Relaxed structures from a DFT study of an O vacancy holding one H in amorphous Ga-Zn oxide (Ga:Zn = 1:2)

They can include metastable forms and reference structures, such as a clean host or a free molecule. Learned potentials proposed many of the starting structures, and made any amorphous part.

A periodic cell (Ga24HO83Zn48, charge +1), relaxed in HSE06:
156
Lattice="12.6194 0 0 0 12.6194 0 0 0 12.6194" pbc="T T T"
O 6.739 10.272 0.008
O 3.024 0.408 0.082
O 3.217 3.481 0.216
O 11.635 12.468 0.178
Zn 1.931 2.021 0.268
Zn 11.326 10.624 0.421
Ga 2.305 11.326 0.377
O 8.751 12.238 0.361
Ga 10.1 0.829 0.464
O 11.776 3.976 0.834
Ga 5.138 10.083 0.924
Zn 4.737 0.687 1.03
Zn 8.432 10.425 1.049
O 2.116 6.142 1.109
O 9.351 8.743 1.139
Ga 6.035 3.771 1.304
Zn 6.062 7.084 1.326
Ga 0.922 7.599 1.374
Ga 3.164 4.754 1.51
O 11.539 7.136 1.533
O 4.998 5.28 1.717
O 0.933 1.708 1.918
O 5.323 2.219 2.048
Zn 11.062 5.313 2.001
O 5.085 8.637 2.007
O 10.463 1.694 2.091
Ga 12.051 2.694 2.099
O 5.123 11.636 2.056
O 11.693 10.067 2.161
O 1.971 11.164 2.155
O 7.478 3.801 2.433
Ga 10.676 8.572 2.423
Zn 0.915 9.583 2.709
O 7.353 6.872 2.771
O 7.939 10.444 2.923
Zn 1.319 0.211 3.002
Zn 6.722 11.891 3.2
O 7.968 0.698 3.273
O 3.213 4.139 3.312
Zn 6.951 2.236 3.445
Ga 7.963 5.284 3.39
Zn 7.896 8.561 3.398
O 12.305 3.865 3.502
O 9.776 5.324 3.459
Zn 3.727 11.547 3.463
Zn 4.082 2.373 3.588
H 1.892 6.508 3.642
Ga 9.671 1.167 3.734
Zn 4.82 5.389 3.721
O 3.16 0.754 3.762
Zn 4.587 8.739 3.886
O 9.88 8.833 4.05
Zn 9.43 10.854 4.096
Zn 1.432 4.093 4.22
O 10.601 12.309 4.23
O 1.54 6.201 4.489
Zn 10.704 4.098 4.618
O 3.315 10.064 4.59
O 6.519 5.11 4.711
O 0.458 9.357 4.671
O 4.432 6.968 4.75
O 6.437 8.785 4.781
O 9.614 2.499 4.949
O 1.062 12.132 4.861
O 5.669 2.077 4.964
O 5.864 11.722 5.03
Ga 0.637 7.616 5.3
Zn 6.348 6.954 5.511
Ga 1.759 10.452 5.515
Zn 2.224 0.995 5.551
Zn 11.066 9.127 5.565
Zn 11.859 12.371 5.641
O 1.869 2.948 5.731
Ga 6.733 10.277 5.784
O 11.605 7.317 5.908
O 8.522 10.639 5.867
Ga 5.39 0.56 6.045
Zn 6.31 3.611 6.067
Zn 3.199 6.852 6.146
O 11.358 4.141 6.447
O 1.802 8.097 6.645
O 3.674 0.49 6.736
Zn 0.147 2.903 6.812
O 11.242 10.656 6.759
O 12.253 1.077 6.939
Zn 9.648 3.018 6.866
O 7.979 4 6.879
Zn 2.942 3.796 7.143
Zn 11.393 5.92 7.187
O 7.345 6.978 7.17
O 1.657 10.818 7.301
O 4.856 3.312 7.392
Ga 9.485 10.764 7.413
O 3.316 5.62 7.508
O 6.324 9.799 7.504
O 6.084 0.428 7.813
Ga 8.131 5.455 7.944
Ga 7.426 8.48 8.205
Zn 2.966 11.83 8.187
O 9.444 12.357 8.216
Zn 12.599 10.991 8.254
Zn 11.017 0.858 8.42
Zn 4.455 1.648 8.428
O 9.865 5.831 8.362
O 0.322 6.327 8.396
Ga 1.077 8.032 8.369
O 9.118 9.243 8.446
O 1.34 3.356 8.456
O 9.995 2.462 8.687
Zn 5.778 11.208 8.703
Zn 7.804 0.394 8.833
Zn 5.543 4.337 8.886
O 12.442 9.193 9.105
Zn 3.29 6.438 9.203
O 2.971 0.76 9.413
Zn 1.295 1.674 9.449
Ga 0.813 4.88 9.418
O 7.199 5.071 9.449
O 2.512 8.169 9.488
O 12.456 12.576 9.471
O 4.107 10.98 9.601
Zn 10.526 8.745 9.709
O 6.63 8.203 9.85
O 7.232 11.4 10.012
O 4.769 2.82 10.071
Ga 10.393 5.483 10.089
O 4.74 5.6 10.169
O 7.673 1.706 10.288
Ga 9.262 2.649 10.332
O 11.904 4.47 10.287
O 2.169 5.321 10.561
Zn 3.618 9.378 10.599
O 10.246 7.138 10.752
Ga 5.671 6.987 10.917
Zn 7.032 9.698 10.868
Zn 3.904 12.494 10.936
Ga 6.12 2.224 11.121
Zn 3.644 4.12 11.062
O 9.322 4.338 11.055
Zn 0.338 9.373 11.059
Ga 0.016 0.048 11.3
O 0.685 1.818 11.351
Zn 7.617 5.083 11.4
O 11.028 9.607 11.485
O 10.344 1.851 11.585
O 4.232 7.847 11.637
O 1.09 11.153 11.633
Zn 11.802 3.2 11.719
Zn 2.497 6.892 11.811
Zn 7.303 12.265 11.753
O 5.602 0.614 11.855
O 6.539 3.603 12.215
O 0.998 8.023 12.189
O 6.83 6.592 12.257
Zn 10.458 7.877 12.435
O 3.781 10.45 12.356

A periodic cell (Ga24HO83Zn48, charge +1), relaxed in r2SCAN:
156
Lattice="12.6194 0 0 0 12.6194 0 0 0 12.6194" pbc="T T T"
O 6.807 10.219 0.037
O 3.011 0.379 0.07
Zn 2.021 2.086 0.104
O 3.343 3.491 0.152
Ga 2.327 11.258 0.245
O 11.721 12.423 0.184
Zn 11.385 10.564 0.337
O 8.818 12.153 0.367
Ga 10.166 0.762 0.46
O 11.737 4.075 0.883
Ga 5.178 10.034 0.939
O 2.277 6.194 0.969
Zn 4.71 0.615 1.053
Zn 8.503 10.336 1.078
O 9.465 8.591 1.204
Ga 6.081 3.711 1.325
Zn 6.127 7.012 1.322
Ga 3.233 4.772 1.463
Ga 1.685 7.916 1.588
O 5.084 5.247 1.721
O 1.018 1.829 1.751
O 5.125 8.557 1.984
O 1.885 11.167 2.035
O 10.558 1.605 2.1
O 5.367 2.135 2.05
Ga 12.09 2.718 2.061
O 11.622 10.084 2.113
O 5.114 11.572 2.099
Zn 11.293 5.333 2.304
H 1.879 10.233 2.354
O 7.517 3.72 2.478
Ga 10.727 8.547 2.573
O 7.461 6.818 2.723
O 11.923 7.144 2.705
Zn 1.529 0.436 2.866
O 7.919 10.345 2.909
Zn 6.752 11.838 3.143
O 3.243 4.086 3.248
O 8.038 0.598 3.333
Zn 6.987 2.137 3.435
Ga 7.968 5.229 3.445
O 12.314 3.825 3.52
Zn 7.886 8.47 3.498
Zn 4.107 2.367 3.599
O 9.775 5.201 3.581
Zn 12.431 10.971 3.551
Ga 9.774 1.03 3.709
Zn 4.77 5.359 3.729
O 3.248 0.691 3.778
Zn 4.509 8.59 3.825
Zn 3.967 11.531 3.797
Zn 1.466 4.211 4.225
O 9.855 8.876 4.17
Zn 9.303 10.791 4.208
O 10.69 12.089 4.175
Ga 0.199 7.357 4.386
O 0.791 12.353 4.533
O 1.486 6.111 4.561
O 0.347 9.328 4.629
O 3.314 9.949 4.591
Zn 10.701 3.945 4.668
O 6.489 5.099 4.711
O 4.379 6.901 4.783
O 6.398 8.731 4.8
O 5.706 2.044 4.949
O 5.754 11.695 4.994
O 9.877 2.208 5.064
Zn 2.135 0.877 5.531
Zn 6.182 6.905 5.616
O 1.917 2.887 5.653
Zn 11.149 9.071 5.741
Ga 1.85 9.812 5.707
Zn 11.795 12.509 5.733
O 11.628 7.263 5.788
Ga 6.623 10.237 5.793
Zn 2.778 6.69 5.89
O 8.367 10.804 5.918
Zn 6.332 3.605 6.031
Ga 5.381 0.573 6.059
O 11.373 4.076 6.482
O 3.646 0.496 6.707
Zn 0.231 2.921 6.744
O 8.069 3.966 6.742
O 1.906 8.253 6.689
O 11.193 10.705 6.773
Zn 9.701 2.943 6.911
O 12.343 1.095 7.037
Zn 2.982 3.787 7.044
Zn 11.466 5.904 7.074
O 1.573 11.036 7.074
O 7.314 6.912 7.184
O 4.892 3.28 7.362
O 3.285 5.623 7.372
Ga 9.431 10.816 7.413
O 6.272 9.745 7.523
O 6.069 0.405 7.819
Ga 8.185 5.388 7.876
Zn 2.927 11.821 8.135
Ga 7.433 8.442 8.18
Zn 12.617 11.017 8.218
O 9.443 12.402 8.244
O 9.914 5.823 8.285
Ga 1.102 8.002 8.317
Zn 4.41 1.653 8.422
O 1.391 3.352 8.402
O 0.316 6.324 8.363
O 9.127 9.229 8.363
Zn 11.033 0.888 8.487
Zn 5.753 11.188 8.702
Zn 7.781 0.398 8.848
O 10.015 2.483 8.751
Zn 5.616 4.281 8.844
Zn 3.345 6.427 9.057
O 12.486 9.207 9.067
O 2.955 0.739 9.401
Zn 1.272 1.67 9.372
Ga 0.857 4.869 9.36
O 7.327 4.859 9.401
O 4.051 10.949 9.545
O 12.454 12.565 9.462
O 2.465 8.084 9.566
Zn 10.593 8.735 9.554
O 6.726 8.166 9.86
Ga 10.428 5.448 10.011
O 4.82 5.618 10.048
O 7.203 11.393 10.018
O 4.8 2.803 10.059
O 11.959 4.481 10.279
O 7.702 1.647 10.361
Ga 9.264 2.645 10.394
O 2.22 5.335 10.49
O 10.289 7.143 10.635
Zn 3.629 9.348 10.57
Ga 5.699 6.983 10.907
Zn 6.994 9.692 10.865
Zn 3.928 12.477 10.903
Zn 3.703 4.174 11.004
Zn 0.357 9.32 11.047
Ga 6.12 2.194 11.148
O 9.394 4.352 11.084
Ga 0.063 0.073 11.283
O 0.685 1.861 11.291
Zn 7.648 5.05 11.368
O 10.995 9.602 11.399
O 1.124 11.152 11.504
O 10.386 1.856 11.632
O 4.279 7.855 11.615
Zn 2.445 6.935 11.689
Zn 11.801 3.277 11.764
Zn 7.342 12.248 11.776
O 5.607 0.566 11.871
O 6.594 3.575 12.225
O 6.898 6.576 12.223
Zn 10.059 7.992 12.209
O 3.874 10.459 12.316
O 1.255 8.326 12.375

A periodic cell (Ga24HO83Zn48, charge +1), relaxed in HSE06:
156
Lattice="12.6194 0 0 0 12.6194 0 0 0 12.6194" pbc="T T T"
O 6.803 10.215 0.039
O 3.018 0.377 0.065
Zn 2.016 2.08 0.114
O 3.329 3.496 0.154
Ga 2.332 11.262 0.243
O 11.707 12.427 0.159
Zn 11.422 10.568 0.335
O 8.819 12.149 0.363
Ga 10.16 0.76 0.458
O 11.731 4.073 0.888
Ga 5.177 10.033 0.94
Zn 4.723 0.607 1.047
O 2.302 6.198 0.976
Zn 8.495 10.33 1.083
O 9.478 8.593 1.204
Ga 6.086 3.706 1.33
Zn 6.135 7.009 1.322
Ga 3.242 4.77 1.465
Ga 1.714 7.928 1.587
O 5.09 5.236 1.725
O 1.004 1.824 1.751
O 5.371 2.133 2.048
O 5.125 8.558 1.979
O 1.87 11.169 2.022
O 10.559 1.596 2.097
Ga 12.083 2.717 2.058
O 11.618 10.088 2.115
O 5.117 11.568 2.1
Zn 11.286 5.332 2.312
H 1.894 10.242 2.346
O 7.513 3.722 2.483
Ga 10.731 8.554 2.574
O 7.464 6.818 2.727
O 11.909 7.145 2.717
Zn 1.538 0.436 2.864
O 7.924 10.343 2.913
Zn 6.757 11.829 3.15
O 3.25 4.085 3.246
O 8.04 0.597 3.321
Zn 6.994 2.134 3.435
Ga 7.967 5.23 3.441
O 12.312 3.819 3.514
Zn 7.892 8.47 3.507
Zn 4.119 2.365 3.593
O 9.767 5.19 3.582
Zn 12.44 10.96 3.554
Ga 9.771 1.028 3.705
Zn 4.776 5.362 3.729
O 3.25 0.695 3.777
Zn 4.498 8.585 3.82
Zn 3.977 11.538 3.807
Zn 1.465 4.216 4.224
O 9.861 8.88 4.168
Zn 9.305 10.791 4.214
O 10.685 12.094 4.174
Ga 0.198 7.356 4.383
O 0.79 12.361 4.527
O 1.484 6.116 4.56
O 0.352 9.325 4.634
O 3.313 9.955 4.591
Zn 10.701 3.928 4.659
O 6.495 5.099 4.712
O 4.382 6.9 4.783
O 6.4 8.733 4.801
O 5.716 2.041 4.953
O 5.761 11.695 5.001
O 9.847 2.211 5.053
Zn 2.14 0.893 5.523
Zn 6.186 6.909 5.611
O 1.904 2.896 5.661
Zn 11.15 9.063 5.735
Ga 1.854 9.81 5.708
Zn 11.8 12.502 5.726
O 11.636 7.259 5.788
Ga 6.625 10.233 5.793
Zn 2.778 6.696 5.888
O 8.367 10.792 5.922
Zn 6.33 3.605 6.037
Ga 5.387 0.573 6.059
O 11.367 4.074 6.474
O 3.654 0.495 6.696
O 1.904 8.257 6.689
Zn 0.22 2.913 6.758
O 8.052 3.964 6.774
O 11.187 10.697 6.773
Zn 9.695 2.956 6.912
O 12.316 1.094 7.033
Zn 2.97 3.795 7.055
Zn 11.462 5.9 7.071
O 1.58 11.029 7.075
O 7.318 6.921 7.185
O 4.884 3.29 7.367
O 3.269 5.63 7.373
Ga 9.43 10.805 7.413
O 6.275 9.745 7.52
O 6.071 0.405 7.814
Ga 8.181 5.399 7.884
Zn 2.936 11.831 8.126
Ga 7.431 8.444 8.183
Zn 0.001 11.009 8.211
O 9.433 12.382 8.248
O 9.911 5.814 8.286
Ga 1.098 7.997 8.309
Zn 4.43 1.656 8.422
O 1.379 3.356 8.413
O 0.316 6.322 8.361
O 9.122 9.228 8.369
Zn 11.021 0.867 8.486
O 10.004 2.463 8.749
Zn 5.758 11.186 8.698
Zn 7.781 0.398 8.855
Zn 5.61 4.285 8.858
Zn 3.34 6.428 9.061
O 12.486 9.2 9.059
O 2.967 0.75 9.391
Zn 1.283 1.675 9.385
Ga 0.85 4.874 9.365
O 7.309 4.905 9.404
O 4.055 10.958 9.542
O 12.459 12.562 9.46
O 2.459 8.09 9.551
Zn 10.596 8.731 9.56
O 6.715 8.175 9.855
Ga 10.424 5.452 10.009
O 7.197 11.392 10.02
O 4.81 2.804 10.066
O 4.808 5.621 10.057
O 11.955 4.493 10.284
O 7.701 1.656 10.357
Ga 9.268 2.641 10.391
O 2.214 5.336 10.487
O 10.28 7.14 10.635
Zn 3.621 9.351 10.558
Ga 5.697 6.985 10.898
Zn 6.998 9.693 10.867
Zn 3.928 12.483 10.898
Zn 3.699 4.175 11.008
Zn 0.371 9.31 11.036
O 9.386 4.35 11.065
Ga 6.127 2.196 11.152
Ga 0.065 0.074 11.275
O 0.685 1.855 11.293
Zn 7.644 5.045 11.372
O 11.017 9.591 11.407
O 1.117 11.153 11.519
O 10.374 1.868 11.645
O 4.279 7.861 11.592
Zn 2.449 6.932 11.697
Zn 11.789 3.286 11.765
Zn 7.341 12.242 11.777
O 5.614 0.571 11.869
O 6.599 3.566 12.235
O 6.886 6.575 12.214
Zn 10.092 7.994 12.214
O 3.872 10.456 12.323
O 1.255 8.316 12.372
